Relaxed structures: CaSnO3/AgNbO3 on BaHf0.25Ti0.75O3(001)

Each layer is strained to the substrate's lattice, and an alloy is one ordered cell. In a superlattice, the layers' middles were held while the interfaces relaxed.

Bulk CaSnO3, strained in its (001) plane, started from a⁻a⁻c⁺ tilts (CaSnO3), relaxed in r2SCAN:
{"group": "Pnma", "cell": {"a": 5.713, "b": 7.792, "c": 5.713}, "sites": [["Ca", "4c", 0.0478, 0.75, 0.4892], ["O", "4c", 0.0396, 0.25, 0.1043], ["O", "8d", 0.2039, 0.0531, 0.7024], ["Sn", "4a", 0, 0, 0]]}

Bulk CaSnO3, strained in its (001) plane, started from a⁻a⁻c⁻ tilts (CaSnO3), relaxed in r2SCAN:
{"group": "C2/c", "cell": {"a": 9.694, "b": 5.713, "c": 5.713, "beta": 126.11}, "sites": [["Ca", "4e", 0, 0.2717, 0.25], ["O", "4e", 0, 0.1394, 0.75], ["O", "8f", 0.1893, 0.4998, 0.6892], ["Sn", "4c", 0.25, 0.25, 0]]}

A superlattice of the two layers (11 Ag, 13 Ca, 11 Nb, 72 O and 13 Sn atoms), relaxed in r2SCAN:
120
Lattice="5.713 0 0 0 5.713 0 0 0 46.6168" pbc="T T T"
Sn 2.861 2.827 0.021
Nb 5.678 5.68 0.045
O 4.069 1.052 0.241
O 4.597 3.967 0.233
Ag 0.008 2.727 1.936
O 0.406 5.704 1.947
O 2.421 2.85 1.983
Ag 2.829 5.565 1.952
O 4.423 1.528 3.613
O 4.165 4.387 3.619
Nb 2.885 2.557 3.864
Nb 5.69 5.423 3.891
O 1.633 1.204 4.158
O 1.229 4.076 4.156
O 5.347 0.041 5.807
Ag 0.023 2.73 5.847
O 3.216 2.893 5.805
Ag 2.828 5.584 5.85
O 1.428 1.428 7.495
O 1.428 4.284 7.495
Nb 0 0 7.743
Nb 2.857 2.857 7.743
O 4.285 1.429 7.991
O 4.285 4.285 7.991
O 0.375 0 9.679
Ag 2.886 0 9.679
O 2.481 2.857 9.679
Ag 5.684 2.857 9.679
O 4.285 1.429 11.366
O 4.285 4.285 11.366
Nb 0 0 11.615
Nb 2.857 2.857 11.615
O 1.428 1.428 11.863
O 1.428 4.284 11.863
Ag 2.827 0 13.55
O 5.338 0 13.55
Ag 0.029 2.856 13.55
O 3.232 2.856 13.55
O 1.542 1.299 15.205
O 1.312 4.154 15.218
Nb 0.022 0.24 15.481
Nb 2.834 3.095 15.476
O 4.461 1.583 15.745
O 4.104 4.436 15.741
Ag 2.839 0.128 17.357
O 2.472 2.745 17.408
Ag 0.036 2.962 17.378
O 0.374 5.627 17.406
O 4.434 4.083 19.013
O 4.139 1.189 19.11
Nb 5.692 0.171 19.346
Nb 2.908 3.062 19.323
O 1.292 1.473 19.646
O 1.699 4.448 19.648
O 3.304 2.69 21.197
O 5.238 5.5 21.211
Ca 2.844 0.312 21.318
Ag 0.037 2.983 21.354
O 1.246 1.627 22.807
O 1.826 4.624 22.89
Sn 2.873 2.869 23.222
Sn 0.05 5.665 23.213
O 4.058 1.169 23.538
O 4.542 4.056 23.69
Ca 2.933 5.447 25.129
O 0.595 0.219 25.174
Ca 5.659 2.566 25.173
O 2.273 3.056 25.174
O 4.027 1.163 26.688
O 4.574 4.004 26.726
Sn 2.865 2.851 27.126
Sn 0.006 5.703 27.125
O 1.168 1.679 27.544
O 1.703 4.535 27.546
Ca 2.793 0.268 29.076
O 3.453 2.622 29.081
Ca 0.065 3.125 29.069
O 5.121 5.488 29.08
O 1.156 1.691 30.619
O 1.7 4.548 30.619
Sn 0 0 31.033
Sn 2.857 2.857 31.033
O 4.013 1.165 31.447
O 4.557 4.022 31.447
O 0.596 0.226 32.981
Ca 5.651 2.583 32.981
O 2.26 3.083 32.981
Ca 2.918 5.44 32.981
O 4.013 1.165 34.515
O 4.557 4.022 34.515
Sn 0 0 34.929
Sn 2.857 2.857 34.929
O 1.156 1.691 35.343
O 1.7 4.548 35.343
Ca 2.795 0.273 36.877
O 3.453 2.63 36.877
Ca 0.062 3.13 36.877
O 5.117 5.487 36.877
O 1.155 1.683 38.416
O 1.7 4.54 38.417
Sn 2.856 2.846 38.828
Sn 5.712 5.704 38.827
O 4.014 1.156 39.249
O 4.553 4.014 39.253
O 0.594 0.204 40.78
Ca 5.647 2.563 40.787
O 2.262 3.059 40.782
Ca 2.918 5.417 40.783
O 4.01 1.127 42.33
O 4.559 3.984 42.347
Sn 2.846 2.816 42.733
Sn 0.006 5.678 42.727
O 1.145 1.664 43.148
O 1.707 4.521 43.143
Ca 2.801 0.2 44.714
O 3.418 2.589 44.686
Ca 0.046 3.075 44.716
O 5.189 5.493 44.7
O 1.212 1.466 46.215
O 1.576 4.398 46.19
